Relaxed structures from a DFT study of AlCl adsorbed on Al/Ir-terminated IrAl(110)

They can include metastable forms and reference structures, such as a clean host or a free molecule. Learned potentials proposed many of the starting structures, and made any amorphous part.

A slab (Al33ClIr32), relaxed in rev-vdW-DF2 with the first 32 atoms held:
66
Lattice="10.4141 0 0 -3.4714 9.8185 0 0 0 25" pbc="T T F"
Ir 0.868 1.227 6
Al 3.471 1.227 6
Ir 6.075 1.227 6
Al 8.678 1.227 6
Al 0 3.682 6
Ir 2.603 3.682 6
Al 5.207 3.682 6
Ir 7.81 3.682 6
Ir -0.868 6.136 6
Al 1.736 6.136 6
Ir 4.339 6.136 6
Al 6.943 6.136 6
Al -1.736 8.591 6
Ir 0.868 8.591 6
Al 3.471 8.591 6
Ir 6.075 8.591 6
Al 0 0 8.126
Ir 2.603 0 8.126
Al 5.207 0 8.126
Ir 7.81 0 8.126
Ir -0.868 2.455 8.126
Al 1.736 2.455 8.126
Ir 4.339 2.455 8.126
Al 6.943 2.455 8.126
Al -1.736 4.909 8.126
Ir 0.868 4.909 8.126
Al 3.471 4.909 8.126
Ir 6.075 4.909 8.126
Ir -2.603 7.364 8.126
Al 0 7.364 8.126
Ir 2.603 7.364 8.126
Al 5.207 7.364 8.126
Ir 0.848 1.236 10.21
Ir 6.079 1.226 10.197
Ir 2.588 3.697 10.21
Ir 7.826 3.667 10.21
Ir -0.849 6.127 10.21
Ir 4.335 6.138 10.197
Ir 0.87 8.588 10.197
Ir 6.072 8.594 10.197
Al 3.475 1.225 10.275
Al 8.669 1.214 10.276
Al 0 3.682 10.305
Al 5.207 3.682 10.263
Al 1.745 6.15 10.276
Al 6.939 6.139 10.275
Al -1.736 8.591 10.263
Al 3.471 8.591 10.274
Ir 4.367 2.462 12.271
Ir 6.047 4.902 12.271
Ir -2.606 7.392 12.271
Ir 2.608 7.37 12.285
Ir -0.865 9.79 12.271
Ir 4.335 9.812 12.285
Al 1.8 2.409 12.428
Ir -0.864 2.46 12.366
Ir 0.863 4.903 12.367
Al 8.614 4.955 12.428
Al 5.199 0.006 12.524
Al 5.215 7.358 12.524
Al -0.002 0.014 12.552
Al 6.957 2.458 12.553
Al 3.457 4.906 12.552
Al 0.002 7.349 12.553
Al -0.001 3.68 14.302
Cl -0.004 3.674 16.401

A slab (Al33ClIr32), relaxed in rev-vdW-DF2 with the first 32 atoms held:
66
Lattice="10.4141 0 0 -3.4714 9.8185 0 0 0 25" pbc="T T F"
Ir 0.868 1.227 6
Al 3.471 1.227 6
Ir 6.075 1.227 6
Al 8.678 1.227 6
Al 0 3.682 6
Ir 2.603 3.682 6
Al 5.207 3.682 6
Ir 7.81 3.682 6
Ir -0.868 6.136 6
Al 1.736 6.136 6
Ir 4.339 6.136 6
Al 6.943 6.136 6
Al -1.736 8.591 6
Ir 0.868 8.591 6
Al 3.471 8.591 6
Ir 6.075 8.591 6
Al 0 0 8.126
Ir 2.603 0 8.126
Al 5.207 0 8.126
Ir 7.81 0 8.126
Ir -0.868 2.455 8.126
Al 1.736 2.455 8.126
Ir 4.339 2.455 8.126
Al 6.943 2.455 8.126
Al -1.736 4.909 8.126
Ir 0.868 4.909 8.126
Al 3.471 4.909 8.126
Ir 6.075 4.909 8.126
Ir -2.603 7.364 8.126
Al 0 7.364 8.126
Ir 2.603 7.364 8.126
Al 5.207 7.364 8.126
Ir 0.883 1.212 10.21
Ir 6.06 1.242 10.21
Ir 2.623 3.673 10.21
Ir 7.807 3.683 10.197
Ir -0.87 6.14 10.197
Ir 4.342 6.133 10.197
Ir 0.848 8.6 10.21
Ir 6.079 8.59 10.197
Al 3.471 1.227 10.305
Al 8.678 1.227 10.263
Al -0.003 3.684 10.275
Al 5.217 3.695 10.276
Al 1.736 6.136 10.263
Al 6.943 6.136 10.274
Al -1.745 8.578 10.276
Al 3.475 8.589 10.275
Ir 7.839 0.007 12.271
Ir 9.519 2.447 12.271
Ir 0.866 4.938 12.271
Ir 6.08 4.915 12.285
Ir 2.606 7.335 12.271
Ir 7.806 7.357 12.285
Ir 2.608 0.006 12.367
Ir 4.335 2.448 12.367
Al 1.671 2.5 12.428
Al 1.801 9.772 12.427
Al -1.727 4.903 12.524
Al 5.199 7.37 12.524
Al 0.015 0.002 12.552
Al 6.929 2.452 12.553
Al 3.474 4.895 12.552
Al -0.002 7.378 12.553
Al 3.473 1.226 14.303
Cl 3.481 1.221 16.401
